Relaxed point defects in ScAsO4 (I41/amd)

Each is one defect in a periodic cell, named by the atoms that it adds and removes. Nearby atoms may have rearranged, and its site needn't be the most stable one. Unless it was free, the lattice is the bulk crystal's, which may come from another functional.

One O vacancy (As12O47Sc12, charge +2), loosely relaxed in r2SCAN:
71
Lattice="-6.7255 6.7255 0 -3.3627 3.3627 -9.1785 -10.0882 -3.3627 3.0595" pbc="T T T"
As -6.695 5.036 -8.401
Sc -10.113 8.232 -8.421
O -10.048 6.25 -8.019
O -6.8 3.78 -7.283
O -13.439 6.323 -7.31
O -6.674 6.314 -7.297
Sc -6.748 1.716 -6.884
As -10.07 5.006 -6.869
O -8.885 1.726 -6.454
O -11.336 8.468 -6.531
O -8.86 8.476 -6.537
O -11.418 1.625 -6.403
O -11.348 5.018 -5.782
O -18.089 5.088 -5.768
O -15.555 5.084 -5.798
O -8.821 5.027 -5.739
As -3.37 1.693 -5.377
Sc -13.451 5.147 -5.441
As -10.129 1.686 -5.301
Sc -6.74 5.05 -5.332
O -13.443 7.217 -5.014
O -13.468 2.946 -4.877
O -6.729 2.987 -4.896
O -10.055 7.135 -4.283
O -10.031 0.419 -4.209
O -3.384 2.876 -4.166
O -10.128 2.951 -4.188
As -6.717 1.695 -3.821
Sc -16.836 5.063 -3.849
Sc -10.055 5.063 -3.818
O -14.719 5.206 -3.517
O -12.174 5.226 -3.523
O -7.973 5.138 -3.359
O -5.457 5.113 -3.35
As -13.452 2.326 -3.33
O -12.155 1.432 -2.795
O -14.749 1.456 -2.742
O -7.956 1.619 -2.67
O -5.466 1.6 -2.68
As -13.443 5.175 -2.438
Sc -3.359 1.618 -2.284
Sc -10.063 1.668 -2.285
As -6.724 5.11 -2.225
O -10.078 -0.424 -1.882
O -13.435 3.498 -1.905
O -16.777 3.789 -1.935
O -10.141 3.775 -1.899
O -10.123 6.286 -1.882
O -6.725 3.783 -1.167
O -6.726 -0.602 -1.072
O -6.735 6.323 -1.013
Sc -6.698 1.665 -0.771
As -16.791 5.027 -0.789
As -10.124 5.021 -0.758
Sc -13.465 1.484 -0.625
O -11.362 1.672 -0.366
O -8.818 1.686 -0.369
O -4.582 1.679 -0.369
O -2.032 1.596 -0.305
O -8.804 -1.763 0.347
O -11.318 -1.699 0.357
O -11.4 4.965 0.354
O -8.857 5.047 0.364
As -10.086 1.701 0.741
Sc -6.726 -1.651 0.921
O -13.453 2.937 1.099
O -13.453 0.396 1.213
O -6.734 0.405 1.162
O -10.081 0.44 1.878
Sc -10.102 -1.609 2.184
As -13.465 1.711 2.288

One O vacancy (As12O47Sc12, charge +1, atomic moments summing to 0.8 μB), loosely relaxed in r2SCAN:
71
Lattice="-6.7255 6.7255 0 -3.3627 3.3627 -9.1785 -10.0882 -3.3627 3.0595" pbc="T T T"
As -6.695 5.028 -8.414
Sc -10.097 8.213 -8.414
O -10.079 6.234 -7.995
O -6.74 3.779 -7.282
O -13.436 6.318 -7.293
O -6.673 6.299 -7.299
Sc -6.748 1.705 -6.888
As -10.076 4.97 -6.866
O -11.39 1.58 -6.474
O -8.858 1.697 -6.483
O -11.336 8.48 -6.544
O -8.861 8.479 -6.539
O -18.074 5.017 -5.751
O -15.543 5.023 -5.758
O -11.35 5.003 -5.763
O -8.82 5.014 -5.743
As -10.123 1.662 -5.358
As -3.376 1.719 -5.381
Sc -13.447 5.073 -5.425
Sc -6.711 5.045 -5.337
O -13.479 2.747 -5.113
O -13.437 7.16 -4.975
O -6.713 2.956 -4.931
O -10.097 7.149 -4.294
O -10.052 0.405 -4.24
O -10.132 2.933 -4.239
O -3.376 2.923 -4.199
As -6.723 1.68 -3.827
Sc -16.824 5.045 -3.837
Sc -10.073 5.05 -3.827
As -13.448 2.483 -3.435
O -14.706 5.038 -3.425
O -12.2 5.043 -3.45
O -7.983 5.119 -3.358
O -5.468 5.106 -3.349
O -12.183 1.564 -2.762
O -14.719 1.611 -2.691
O -7.981 1.668 -2.704
O -5.467 1.656 -2.695
Sc -3.374 1.644 -2.297
Sc -10.092 1.68 -2.316
As -13.444 5.073 -2.291
As -6.73 5.101 -2.226
O -10.097 -0.418 -1.906
O -16.833 3.787 -1.933
O -10.11 3.782 -1.912
O -10.134 6.29 -1.908
O -6.716 -0.421 -1.154
O -13.429 3.785 -1.169
O -6.721 3.783 -1.161
O -6.725 6.316 -1.018
Sc -6.711 1.665 -0.78
As -16.818 5.039 -0.803
As -10.098 5.034 -0.776
Sc -13.458 1.604 -0.689
O -2.076 1.577 -0.367
O -11.351 1.697 -0.378
O -8.819 1.716 -0.387
O -4.604 1.689 -0.353
O -11.347 -1.703 0.334
O -8.832 -1.705 0.326
O -8.826 5.036 0.339
O -11.346 5.028 0.364
As -10.08 1.721 0.727
Sc -13.443 5.006 0.783
O -13.433 0.388 1.188
O -6.744 0.374 1.169
O -13.434 2.908 1.176
O -10.08 0.45 1.842
Sc -10.095 -1.616 2.166
As -13.446 1.656 2.307

One As vacancy (As11O48Sc12, charge -5), loosely relaxed in r2SCAN:
71
Lattice="-6.7255 6.7255 0 -3.3627 3.3627 -9.1785 -10.0882 -3.3627 3.0595" pbc="T T T"
As -6.685 5.032 -8.409
Sc -10.072 8.519 -8.433
O -10.054 6.319 -8.002
O -6.66 3.784 -7.269
O -13.436 6.319 -7.304
O -6.755 6.31 -7.321
As -10.025 5.066 -6.886
Sc -13.435 8.398 -6.867
O -11.363 8.336 -6.486
O -11.309 1.667 -6.443
O -8.785 8.338 -6.444
Sc -13.388 1.562 -6.295
O -8.691 1.643 -6.33
O -18.056 5.048 -5.788
O -8.774 5.048 -5.757
O -15.545 5.118 -5.833
O -11.315 5.096 -5.787
As -10.048 1.66 -5.359
As -10.086 8.411 -5.388
Sc -13.432 5.016 -5.313
Sc -6.569 5.088 -5.342
O -13.44 0.269 -4.921
O -6.639 2.931 -4.942
O -13.395 7.117 -4.883
O -13.461 3.007 -4.836
O -3.418 2.973 -4.3
O -10.081 0.41 -4.209
O -10.049 2.937 -4.245
O -10.174 7.159 -4.239
As -6.727 1.678 -3.793
Sc -16.647 5.024 -3.81
Sc -10.243 5.002 -3.84
O -14.689 4.682 -3.496
O -12.208 4.665 -3.488
O -8.038 5.042 -3.425
O -5.498 4.994 -3.395
As -13.45 3.365 -3.062
O -8.028 1.752 -2.738
O -5.449 1.754 -2.696
O -12.214 2.046 -2.626
O -14.69 2.065 -2.635
Sc -10.254 1.704 -2.312
Sc -3.378 1.692 -2.316
As -6.788 5.025 -2.296
O -10.095 -0.408 -1.915
O -16.851 3.789 -1.878
O -10.057 3.779 -1.861
O -10.151 6.305 -1.913
O -13.44 3.719 -1.287
O -6.734 -0.267 -1.202
O -6.758 3.772 -1.181
O -6.758 6.33 -1.239
As -10.128 -1.658 -0.766
Sc -13.467 1.71 -0.807
As -10.127 5.057 -0.774
Sc -6.74 1.571 -0.75
O -2.088 1.671 -0.378
O -11.355 1.609 -0.289
O -4.594 1.646 -0.336
O -8.843 1.679 -0.334
O -11.485 -1.641 0.205
Sc -13.512 5.165 0.171
O -8.867 -1.665 0.318
O -8.855 5.081 0.333
O -11.361 5.055 0.374
As -10.073 1.636 0.812
O -13.48 2.962 1.105
O -13.464 0.408 1.182
O -6.692 0.398 1.235
O -10.058 0.404 1.951
As -13.464 1.729 2.244

One As vacancy (As11O48Sc12, charge -4, atomic moments summing to 0.9 μB), relaxed in r2SCAN:
71
Lattice="-6.7255 6.7255 0 -3.3627 3.3627 -9.1785 -10.0882 -3.3627 3.0595" pbc="T T T"
As -6.687 5.034 -8.406
Sc -10.082 8.522 -8.434
O -10.058 6.319 -8.003
O -6.665 3.792 -7.259
O -13.441 6.314 -7.307
O -6.759 6.311 -7.314
As -10.037 5.071 -6.884
Sc -13.438 8.4 -6.873
O -11.364 8.341 -6.49
O -11.312 1.692 -6.438
O -8.791 8.344 -6.446
Sc -13.387 1.537 -6.34
O -8.697 1.643 -6.336
O -18.056 5.054 -5.78
O -15.55 5.12 -5.813
O -11.316 5.094 -5.773
O -8.788 5.052 -5.748
As -10.048 1.668 -5.357
As -10.092 8.41 -5.388
Sc -13.435 5.045 -5.343
Sc -6.624 5.08 -5.341
O -13.434 0.282 -4.932
O -6.645 2.933 -4.942
O -13.395 7.118 -4.883
O -13.456 3.021 -4.826
O -3.418 2.972 -4.3
O -10.09 0.419 -4.202
O -10.044 2.94 -4.236
O -10.169 7.157 -4.24
As -6.721 1.68 -3.794
Sc -16.712 5.03 -3.818
Sc -10.188 5.01 -3.841
O -14.678 4.669 -3.499
O -12.219 4.653 -3.489
O -8.024 5.038 -3.435
O -5.496 4.996 -3.41
As -13.45 3.363 -3.061
O -8.022 1.745 -2.735
O -5.449 1.749 -2.692
O -14.681 2.075 -2.634
O -12.222 2.06 -2.624
Sc -10.189 1.698 -2.304
Sc -3.374 1.69 -2.31
As -6.775 5.019 -2.299
O -10.085 -0.417 -1.921
O -16.855 3.787 -1.887
O -10.053 3.779 -1.869
O -10.148 6.298 -1.923
O -13.444 3.708 -1.296
O -6.741 -0.28 -1.189
O -6.754 3.771 -1.18
O -6.759 6.327 -1.247
As -10.127 -1.666 -0.767
Sc -13.465 1.683 -0.779
As -10.126 5.056 -0.777
Sc -6.731 1.569 -0.748
O -2.083 1.683 -0.367
O -11.351 1.607 -0.309
O -4.589 1.64 -0.339
O -8.845 1.673 -0.342
O -11.478 -1.642 0.212
Sc -13.513 5.189 0.218
O -8.862 -1.689 0.315
O -8.861 5.087 0.335
O -11.367 5.044 0.362
As -10.077 1.632 0.805
O -13.476 2.961 1.105
O -13.459 0.413 1.185
O -6.69 0.4 1.242
O -10.062 0.403 1.951
As -13.461 1.732 2.251

One interstitial O atom (As12O49Sc12, charge -2), loosely relaxed in r2SCAN:
73
Lattice="-6.7255 6.7255 0 -3.3627 3.3627 -9.1785 -10.0882 -3.3627 3.0595" pbc="T T T"
As -6.7 5.067 -8.454
Sc -10.105 8.579 -8.361
O -3.923 3.914 -8.306
O -10.157 6.314 -8.067
O -6.687 3.774 -7.358
O -13.432 6.314 -7.271
O -6.616 6.285 -7.282
As -10.067 5.099 -6.897
Sc -13.375 8.401 -6.871
O -8.805 1.721 -6.495
O -11.298 8.346 -6.459
O -11.343 1.632 -6.44
O -8.66 7.643 -6.253
O -15.555 5.029 -5.768
O -8.796 4.966 -5.79
O -18.077 5.085 -5.715
O -11.321 5.09 -5.749
As -3.184 1.76 -5.438
Sc -6.647 5.039 -5.391
As -10.053 1.718 -5.349
Sc -13.43 4.937 -5.305
O -6.716 2.923 -4.969
O -13.341 2.831 -4.895
O -13.462 7.121 -4.941
O -10.005 0.46 -4.22
O -3.259 2.94 -4.174
O -10.055 2.987 -4.237
O -10.168 7.235 -4.2
Sc -10.073 5.152 -3.856
As -13.367 1.403 -3.836
As -6.732 1.667 -3.83
Sc -16.89 5.037 -3.8
O -12.624 -0.269 -3.602
O -5.454 4.989 -3.457
O -7.967 5.093 -3.454
O -14.704 5.041 -3.433
O -12.181 5.057 -3.396
O -14.647 1.547 -2.692
O -7.996 1.696 -2.706
O -5.491 1.712 -2.685
O -12.183 1.961 -2.651
Sc -3.384 1.718 -2.378
Sc -10.146 1.713 -2.309
As -13.459 5.039 -2.289
As -6.708 5.041 -2.324
O -10.161 -0.447 -1.907
O -10.055 3.814 -1.909
O -10.067 6.338 -1.86
O -16.558 3.754 -1.833
O -6.718 -0.4 -1.186
O -6.739 3.794 -1.196
O -6.642 6.319 -1.23
O -13.501 3.824 -1.118
Sc -13.443 1.696 -0.812
Sc -6.743 1.712 -0.76
As -16.762 5.034 -0.76
As -10.082 5.053 -0.768
O -2.196 1.892 -0.508
O -8.855 1.663 -0.38
O -11.358 1.699 -0.317
O -4.672 1.689 -0.31
O -11.317 -1.734 0.337
O -11.346 5.032 0.35
O -8.802 -1.558 0.382
O -8.824 5.002 0.354
Sc -6.721 -1.65 0.785
As -10.081 1.699 0.782
O -6.769 0.44 1.184
O -13.543 0.473 1.156
O -13.46 2.98 1.196
O -10.077 0.447 1.918
Sc -10.146 -1.642 2.305
As -13.468 1.707 2.304

One interstitial O atom (As12O49Sc12, charge -1, atomic moments summing to 0.9 μB), loosely relaxed in r2SCAN:
73
Lattice="-6.7255 6.7255 0 -3.3627 3.3627 -9.1785 -10.0882 -3.3627 3.0595" pbc="T T T"
As -6.722 5.059 -8.432
Sc -10.088 8.523 -8.388
O -4.12 3.918 -8.255
O -10.136 6.315 -8.026
O -6.752 3.77 -7.338
O -6.639 6.277 -7.265
O -13.42 6.307 -7.248
As -10.071 5.073 -6.882
Sc -13.418 8.404 -6.87
O -11.346 1.597 -6.454
O -8.817 1.709 -6.491
O -11.276 8.424 -6.47
O -8.705 7.916 -6.312
O -15.527 5.008 -5.778
O -8.805 5.033 -5.76
O -18.043 4.989 -5.738
O -11.322 5.054 -5.737
Sc -6.664 5.037 -5.368
As -10.066 1.662 -5.35
Sc -13.418 4.984 -5.317
As -10.012 8.347 -5.343
O -6.731 2.931 -4.968
O -13.323 2.859 -4.946
O -13.432 7.137 -4.926
O -3.229 2.926 -4.266
O -12.521 0.052 -4.166
O -9.917 0.417 -4.216
O -10.092 2.933 -4.235
O -10.206 7.139 -4.161
As -13.381 1.544 -3.835
As -6.733 1.687 -3.817
Sc -16.804 5.022 -3.823
Sc -10.073 5.043 -3.818
O -14.684 5.023 -3.432
O -12.171 5.029 -3.381
O -5.45 4.983 -3.437
O -7.965 5.08 -3.419
O -14.656 1.591 -2.689
O -7.984 1.72 -2.682
O -5.473 1.75 -2.692
O -12.206 1.959 -2.599
Sc -10.131 1.699 -2.286
Sc -3.383 1.705 -2.317
As -13.449 5.043 -2.276
As -6.699 5.043 -2.299
O -10.141 -0.435 -1.909
O -10.052 3.801 -1.903
O -16.627 3.763 -1.846
O -10.06 6.327 -1.831
O -6.712 -0.388 -1.187
O -6.733 3.81 -1.152
O -6.638 6.32 -1.192
O -13.53 3.833 -1.1
Sc -13.43 1.707 -0.806
Sc -6.74 1.715 -0.753
As -16.787 5.045 -0.765
As -10.08 5.036 -0.75
O -2.182 1.862 -0.464
O -8.84 1.679 -0.365
O -11.339 1.694 -0.314
O -4.657 1.705 -0.334
O -11.343 -1.734 0.337
O -8.828 -1.572 0.384
O -11.351 5.007 0.36
O -8.83 4.964 0.38
Sc -6.733 -1.67 0.787
As -10.07 1.699 0.791
O -13.475 0.44 1.125
O -6.747 0.431 1.187
O -13.451 2.949 1.191
O -10.065 0.437 1.915
Sc -10.132 -1.648 2.286
As -13.44 1.667 2.288

One interstitial Sc atom (As12O48Sc13, charge +3), loosely relaxed in r2SCAN:
73
Lattice="-6.7255 6.7255 0 -3.3627 3.3627 -9.1785 -10.0882 -3.3627 3.0595" pbc="T T T"
Sc -10.337 8.128 -8.5
As -6.749 4.976 -8.419
O -10.055 6.202 -8.027
O -6.646 3.744 -7.276
O -6.722 6.231 -7.276
O -13.527 6.299 -7.308
As -10.105 4.96 -6.884
Sc -13.434 8.395 -6.899
O -8.813 1.792 -6.6
O -11.333 8.284 -6.502
O -8.807 8.522 -6.499
O -11.391 1.525 -6.128
O -8.825 4.985 -5.789
O -15.56 4.965 -5.719
O -11.344 5.029 -5.748
O -18.093 5.1 -5.726
As -3.374 1.702 -5.359
Sc -13.425 5.099 -5.394
As -9.883 1.822 -5.341
Sc -6.776 5.006 -5.302
O -13.595 3.006 -5.01
O -13.51 7.159 -4.972
O -13.762 0.474 -4.897
O -6.712 2.933 -4.93
Sc -11.8 0.08 -4.637
O -9.837 0.448 -4.269
O -3.409 2.979 -4.266
O -9.988 7.173 -4.257
O -9.902 2.996 -4.169
As -6.702 1.666 -3.815
As -13.66 1.84 -3.823
Sc -10.055 5.104 -3.831
Sc -16.572 4.815 -3.715
O -12.137 5.077 -3.45
O -14.613 4.972 -3.408
O -7.98 5.087 -3.4
O -5.47 5.06 -3.356
O -12.139 1.515 -3.085
O -5.438 1.615 -2.705
O -7.943 1.652 -2.665
O -14.733 1.813 -2.561
Sc -3.371 1.671 -2.294
As -13.35 5.016 -2.291
As -6.74 5.065 -2.258
Sc -9.992 1.713 -2.237
O -10.019 -0.445 -1.919
O -16.784 3.763 -1.86
O -10.152 3.783 -1.916
O -10.072 6.31 -1.905
O -6.739 -0.471 -1.158
O -13.322 3.73 -1.196
O -6.772 3.747 -1.186
O -6.744 6.28 -1.069
As -10.058 -1.675 -0.754
Sc -6.731 1.616 -0.78
As -10.159 5.042 -0.804
Sc -13.502 1.669 -0.659
O -11.373 1.639 -0.425
O -8.847 1.727 -0.368
O -2.159 1.705 -0.404
O -4.661 1.607 -0.333
O -11.344 -1.647 0.344
O -8.914 4.977 0.341
O -11.383 5.077 0.34
O -8.828 -1.738 0.414
As -10.131 1.685 0.734
Sc -13.434 5.011 0.685
O -6.852 0.331 1.191
O -13.517 0.414 1.2
O -13.43 2.941 1.222
O -10.082 0.426 1.856
Sc -10.207 -1.63 2.229
As -13.431 1.662 2.322

One interstitial Sc atom (As12O48Sc13, charge +2, atomic moments summing to 0.8 μB), loosely relaxed in r2SCAN:
73
Lattice="-6.7255 6.7255 0 -3.3627 3.3627 -9.1785 -10.0882 -3.3627 3.0595" pbc="T T T"
Sc -10.324 8.141 -8.486
As -6.732 4.978 -8.411
O -10.035 6.207 -8.029
O -6.683 3.725 -7.296
O -6.646 6.224 -7.258
O -13.535 6.317 -7.33
As -10.08 4.959 -6.889
Sc -13.43 8.401 -6.895
O -8.794 1.781 -6.607
O -11.334 8.303 -6.492
O -8.823 8.533 -6.49
O -11.342 1.452 -6.181
O -8.798 4.976 -5.799
O -11.325 5.065 -5.766
O -15.575 4.963 -5.738
O -18.107 5.14 -5.69
Sc -13.422 5.076 -5.456
As -9.872 1.773 -5.352
As -3.378 1.693 -5.34
Sc -6.716 4.99 -5.274
O -13.347 3.044 -5.204
O -13.499 7.147 -4.974
O -13.77 0.653 -4.869
O -6.73 2.915 -4.917
Sc -11.898 0.174 -4.546
O -9.843 0.431 -4.253
O -9.998 7.138 -4.27
O -3.354 2.915 -4.184
O -9.908 2.981 -4.209
As -6.706 1.645 -3.809
Sc -10.06 5.084 -3.844
As -13.683 2.1 -3.731
Sc -16.597 4.852 -3.737
O -14.62 4.963 -3.451
O -12.133 5.081 -3.44
O -7.992 5.08 -3.386
O -5.491 5.106 -3.308
O -12.102 1.533 -3.033
O -7.949 1.644 -2.666
O -5.442 1.605 -2.696
O -14.739 1.438 -2.48
Sc -10.03 1.716 -2.26
Sc -3.361 1.671 -2.28
As -13.372 4.993 -2.312
As -6.769 5.078 -2.226
O -10.014 -0.449 -1.902
O -16.767 3.764 -1.873
O -10.151 3.79 -1.936
O -10.057 6.315 -1.901
O -6.768 -0.49 -1.176
O -13.386 3.709 -1.209
O -6.773 3.747 -1.17
O -6.785 6.277 -1.017
Sc -6.734 1.606 -0.785
As -10.158 5.04 -0.812
Sc -13.531 1.625 -0.68
As -16.783 5.037 -0.744
O -11.39 1.674 -0.455
O -2.164 1.734 -0.413
O -8.848 1.778 -0.397
O -4.659 1.614 -0.316
O -11.342 -1.687 0.349
O -8.918 4.964 0.342
O -11.4 5.066 0.31
O -8.826 -1.757 0.421
As -10.141 1.72 0.69
Sc -13.451 4.996 0.687
O -6.855 0.333 1.181
O -13.569 0.418 1.218
O -13.422 2.937 1.21
O -10.093 0.443 1.767
Sc -10.186 -1.612 2.283
As -13.47 1.679 2.329

One interstitial As atom (As13O48Sc12, charge +5), loosely relaxed in r2SCAN:
73
Lattice="-6.7255 6.7255 0 -3.3627 3.3627 -9.1785 -10.0882 -3.3627 3.0595" pbc="T T T"
Sc -10.367 8.136 -8.584
As -6.765 4.991 -8.412
O -9.981 6.233 -8.028
O -6.579 3.771 -7.262
O -13.573 6.314 -7.295
O -6.802 6.264 -7.29
As -10.108 4.973 -6.91
Sc -13.422 8.41 -6.899
O -8.873 1.745 -6.603
O -11.253 8.338 -6.53
O -11.473 1.352 -5.896
O -8.838 4.906 -5.803
O -11.347 5.051 -5.772
O -15.64 5.009 -5.669
O -18.232 5.385 -5.692
Sc -13.424 5.104 -5.413
As -9.874 1.801 -5.308
As -3.356 1.796 -5.342
Sc -6.805 4.988 -5.317
O -13.619 2.932 -5.055
O -6.697 2.914 -4.954
O -13.543 7.155 -4.988
O -13.545 0.328 -4.884
As -11.777 0.084 -4.56
O -9.857 7.214 -4.339
O -10.005 0.33 -4.25
O -3.409 3.033 -4.216
O -9.908 2.936 -4.123
As -13.673 1.814 -3.85
Sc -10.049 5.126 -3.874
As -6.689 1.657 -3.827
Sc -16.523 4.805 -3.632
O -8.004 5.011 -3.451
O -12.116 5.071 -3.503
O -14.572 4.906 -3.438
O -5.498 5.084 -3.394
O -18.761 5.429 -3.396
O -12.076 1.378 -3.249
O -7.945 1.619 -2.689
O -5.42 1.595 -2.727
O -14.692 1.761 -2.571
Sc -3.37 1.684 -2.267
As -13.307 5.001 -2.327
As -6.775 5.053 -2.304
Sc -9.942 1.738 -2.145
O -10.056 6.321 -1.954
O -9.903 -0.438 -1.872
O -10.193 3.795 -1.91
O -16.789 3.761 -1.829
O -6.73 -0.482 -1.202
O -13.27 3.713 -1.232
O -6.749 3.74 -1.219
O -6.852 6.279 -1.14
Sc -6.718 1.61 -0.791
As -10.166 5.076 -0.823
As -10.031 -1.67 -0.725
Sc -13.544 1.705 -0.58
O -11.386 1.621 -0.415
O -2.148 1.681 -0.373
O -4.656 1.561 -0.347
O -8.842 1.784 -0.33
O -11.344 -1.585 0.341
O -8.934 4.981 0.337
O -11.37 5.153 0.348
O -8.815 -1.762 0.461
Sc -13.403 5.053 0.607
As -10.148 1.698 0.753
O -6.889 0.335 1.176
O -13.461 3.003 1.23
O -13.659 0.469 1.318
O -10.088 0.439 1.876
Sc -10.236 -1.64 2.165
As -13.476 1.767 2.361

One interstitial As atom (As13O48Sc12, charge +3), loosely relaxed in r2SCAN:
73
Lattice="-6.7255 6.7255 0 -3.3627 3.3627 -9.1785 -10.0882 -3.3627 3.0595" pbc="T T T"
Sc -10.234 8.156 -8.463
As -6.757 4.987 -8.408
O -10.108 6.197 -8.014
O -6.688 3.743 -7.277
O -13.492 6.318 -7.309
O -6.594 6.209 -7.237
As -10.11 4.964 -6.863
Sc -13.403 8.41 -6.9
O -8.826 1.742 -6.584
O -11.301 8.346 -6.502
O -8.765 8.448 -6.441
O -11.449 1.602 -6.032
O -8.822 5.034 -5.774
O -18.038 4.791 -5.719
O -15.533 5.046 -5.715
O -11.343 5.01 -5.72
Sc -13.427 5.146 -5.383
As -3.353 1.709 -5.338
As -9.878 1.845 -5.321
Sc -6.776 5.032 -5.275
O -13.612 3.083 -4.999
O -13.469 7.194 -4.968
O -13.916 0.578 -4.931
O -6.735 2.959 -4.921
As -11.891 0.194 -4.69
O -9.951 0.442 -4.272
O -3.375 3.003 -4.267
O -10.063 7.187 -4.216
O -9.858 3.004 -4.142
As -6.693 1.695 -3.805
As -13.757 1.898 -3.848
Sc -10.067 5.125 -3.8
Sc -16.638 4.841 -3.749
O -14.648 5.027 -3.386
O -12.151 5.082 -3.435
O -7.988 5.141 -3.373
O -12.147 1.451 -3.269
O -5.483 5.034 -3.333
O -7.95 1.617 -2.674
O -5.447 1.675 -2.677
O -14.704 1.835 -2.496
Sc -3.376 1.68 -2.295
As -13.373 5.038 -2.285
Sc -9.974 1.713 -2.214
As -6.749 5.081 -2.229
O -10.035 -0.422 -1.898
O -16.754 3.777 -1.858
O -10.132 3.79 -1.905
O -10.087 6.318 -1.872
O -13.319 3.742 -1.191
O -6.813 3.757 -1.172
O -6.716 -0.458 -1.136
O -6.69 6.296 -1.039
As -10.044 -1.666 -0.751
Sc -6.738 1.632 -0.761
As -10.12 5.041 -0.777
Sc -13.521 1.683 -0.601
O -11.374 1.701 -0.441
O -8.849 1.711 -0.365
O -2.194 1.734 -0.422
O -4.682 1.651 -0.302
O -11.342 -1.675 0.338
O -8.82 -1.712 0.428
O -8.862 4.997 0.352
O -11.353 5.051 0.364
As -10.137 1.705 0.733
Sc -13.408 5.001 0.673
O -6.838 0.312 1.237
O -13.398 0.412 1.157
O -13.51 2.935 1.273
O -10.118 0.442 1.845
Sc -10.256 -1.606 2.21
As -13.419 1.614 2.339

One interstitial As atom (As13O48Sc12, charge +4, atomic moments summing to 0.9 μB), loosely relaxed in r2SCAN:
73
Lattice="-6.7255 6.7255 0 -3.3627 3.3627 -9.1785 -10.0882 -3.3627 3.0595" pbc="T T T"
Sc -10.326 8.159 -8.522
As -6.76 4.989 -8.406
O -10.042 6.228 -8.016
O -6.645 3.764 -7.256
O -13.526 6.314 -7.296
O -6.717 6.252 -7.272
As -10.108 4.977 -6.886
Sc -13.427 8.409 -6.892
O -8.855 1.749 -6.591
O -11.3 8.334 -6.507
O -8.746 8.629 -6.44
O -11.464 1.468 -5.971
O -8.833 4.989 -5.782
O -15.576 5.025 -5.693
O -11.346 5.017 -5.747
O -18.126 5.145 -5.701
Sc -13.423 5.122 -5.395
As -9.887 1.83 -5.314
As -3.378 1.754 -5.331
Sc -6.795 5.015 -5.292
O -13.629 3.003 -5.022
O -13.502 7.175 -4.972
O -13.726 0.442 -4.893
O -6.733 2.939 -4.931
As -11.819 0.128 -4.57
O -9.979 7.201 -4.265
O -9.94 0.411 -4.241
O -3.413 3.018 -4.232
O -9.886 2.982 -4.134
As -6.696 1.678 -3.81
As -13.7 1.852 -3.839
Sc -10.058 5.125 -3.835
Sc -16.566 4.833 -3.686
O -12.133 5.065 -3.469
O -14.607 4.984 -3.408
O -7.997 5.091 -3.406
O -5.487 5.059 -3.358
O -12.112 1.445 -3.201
O -7.947 1.621 -2.671
O -5.436 1.643 -2.698
O -14.711 1.8 -2.541
Sc -3.373 1.683 -2.272
As -13.336 5.024 -2.302
As -6.76 5.069 -2.263
Sc -9.956 1.73 -2.173
O -9.98 -0.427 -1.885
O -10.155 3.796 -1.903
O -10.093 6.322 -1.91
O -16.769 3.773 -1.846
O -6.711 -0.465 -1.165
O -13.303 3.727 -1.215
O -6.786 3.753 -1.188
O -6.768 6.288 -1.085
Sc -6.727 1.627 -0.774
As -10.152 5.061 -0.798
As -10.044 -1.667 -0.737
Sc -13.53 1.694 -0.595
O -11.379 1.659 -0.419
O -2.158 1.678 -0.381
O -4.663 1.625 -0.328
O -8.842 1.746 -0.34
O -11.346 -1.634 0.344
O -8.908 5.005 0.348
O -8.819 -1.731 0.442
O -11.369 5.09 0.36
Sc -13.411 5.031 0.642
As -10.139 1.698 0.749
O -6.851 0.333 1.204
O -13.518 0.437 1.244
O -13.468 2.973 1.237
O -10.102 0.436 1.865
Sc -10.233 -1.629 2.197
As -13.437 1.703 2.345

One interstitial As atom (As13O48Sc12, charge +2, atomic moments summing to 0.8 μB), loosely relaxed in r2SCAN:
73
Lattice="-6.7255 6.7255 0 -3.3627 3.3627 -9.1785 -10.0882 -3.3627 3.0595" pbc="T T T"
As -6.739 5.003 -8.398
Sc -10.167 8.122 -8.435
O -10.14 6.164 -8.015
O -6.746 3.741 -7.29
O -13.473 6.335 -7.346
O -6.492 6.221 -7.235
Sc -6.677 1.701 -6.907
As -10.088 4.93 -6.862
O -8.835 1.69 -6.598
O -11.292 8.382 -6.509
O -8.771 8.311 -6.395
O -11.458 1.573 -5.996
O -8.801 5.05 -5.782
O -18.047 4.745 -5.71
O -11.335 4.972 -5.736
O -15.548 5.095 -5.743
Sc -13.434 5.164 -5.456
As -9.87 1.749 -5.309
Sc -6.726 5.034 -5.257
As -10.082 8.383 -5.322
O -13.603 3.148 -5.211
O -13.422 7.203 -4.979
O -6.752 2.963 -4.908
O -13.838 0.832 -4.82
As -12.111 0.315 -4.608
O -9.901 0.414 -4.234
O -3.32 2.93 -4.217
O -9.819 2.976 -4.188
O -10.139 7.134 -4.204
As -6.684 1.694 -3.805
Sc -16.688 4.906 -3.774
Sc -10.07 5.082 -3.806
As -13.75 2.298 -3.692
O -12.157 5.027 -3.441
O -14.664 5.072 -3.417
O -5.504 5.051 -3.286
O -7.994 5.178 -3.349
O -12.076 1.5 -3.237
O -7.932 1.599 -2.671
O -5.443 1.69 -2.668
O -14.727 1.537 -2.471
Sc -9.984 1.699 -2.271
Sc -3.367 1.663 -2.291
As -13.395 5.018 -2.307
As -6.771 5.107 -2.187
O -10.053 -0.423 -1.87
O -16.695 3.783 -1.868
O -10.09 3.789 -1.922
O -10.122 6.308 -1.871
O -6.694 -0.476 -1.151
O -13.395 3.73 -1.192
O -6.823 3.759 -1.159
O -6.696 6.303 -0.973
Sc -6.735 1.619 -0.766
As -10.094 5.031 -0.78
As -10.033 -1.68 -0.739
Sc -13.557 1.631 -0.625
O -11.399 1.759 -0.492
O -8.855 1.736 -0.409
O -2.194 1.674 -0.435
O -4.678 1.698 -0.281
O -11.335 -1.743 0.339
O -11.343 5.002 0.346
O -8.81 -1.708 0.442
O -8.837 5.026 0.355
As -10.156 1.743 0.667
Sc -13.404 4.974 0.666
O -6.809 0.292 1.219
O -13.39 0.406 1.161
O -13.553 2.923 1.26
O -10.154 0.46 1.737
Sc -10.253 -1.562 2.25
As -13.452 1.617 2.339
